ZnB2O4 (Cccm)

This crystal was modelled from CaB2S4 (Cccm; itself a constructed crystal) by replacing S by O, then replacing Ca by Zn.

The DFT code relaxed the cell in r2SCAN, with the DFT code's soft PAW datasets, plane waves to 500 eV, Gaussian smearing of 0.02 eV. A copy was also relaxed with the hybrid HSE06 and PBEsol.

Computing times, on virtual CPUs of a shared Intel Xeon server
Method | k-points | One run
r2SCAN | 7×7×3 | 1.7 min on 1 CPU
PBEsol | 7×7×3 | 65 s on 1 CPU
HSE06 | 4×4×2 | 1.9 min on 1 CPU
B3LYP | 4×4×2 | 1.8 min on 1 CPU
One run is the wall time to compute the 14-atom cell from scratch, at fixed geometry with those k-points, plus any analysis of its bands, orbitals and charges, which differs between methods. Semilocal runs correct the energies, forces and stresses of HSE06 and B3LYP for a coarse k-mesh, and a single run's time leaves them out.

A machine-learned potential finds that this structure, once disturbed, distorts and gains at least 47 meV per atom. The HSE06 k-mesh is coarse, which can put its gap about 0.05 eV off.

The crystal is orthorhombic (Cccm). Its primitive cell in extended XYZ format, in Å:
14
Lattice="2.0182 -3.786 0 2.0182 3.786 0 0 0 7.5524" pbc="T T T"
B 2.02 -1.817 0
B 2.016 1.817 0
B 2.02 1.817 3.776
B 2.016 -1.817 3.776
O 1.009 1.893 1.079
O 1.009 1.893 6.473
O 1.009 -1.893 2.697
O 1.009 -1.893 4.855
O 0.957 -0.815 0
O 3.079 0.815 0
O 0.957 0.815 3.776
O 3.079 -0.815 3.776
Zn 0 0 1.888
Zn 0 0 5.664

Band gap (eV): r2SCAN gives 4.31, HSE06 gives 5.47, PBEsol gives 3.63
Formation energy (eV/atom): r2SCAN gives −2.086, HSE06 gives −2.019, PBEsol gives −1.985
Volume per atom (Å³): r2SCAN gives 8.24, HSE06 gives 8.29, PBEsol gives 8.24
Harmonic-mean electron mass (m_e): r2SCAN gives 0.552, HSE06 gives 0.570, PBEsol gives 0.532
Mean electronic permittivity: r2SCAN gives 3.32, PBEsol gives 3.59
Highest TO phonon at Γ (cm⁻¹): r2SCAN gives 1247, HSE06 gives 1273, PBEsol gives 1229

In r2SCAN the gap is nearly direct; the valence edge is mainly O p; the conduction edge is mainly Zn s and O s.

At 0 K, r2SCAN finds it unstable, with imaginary vibration at the zone centre (down to 85i cm⁻¹).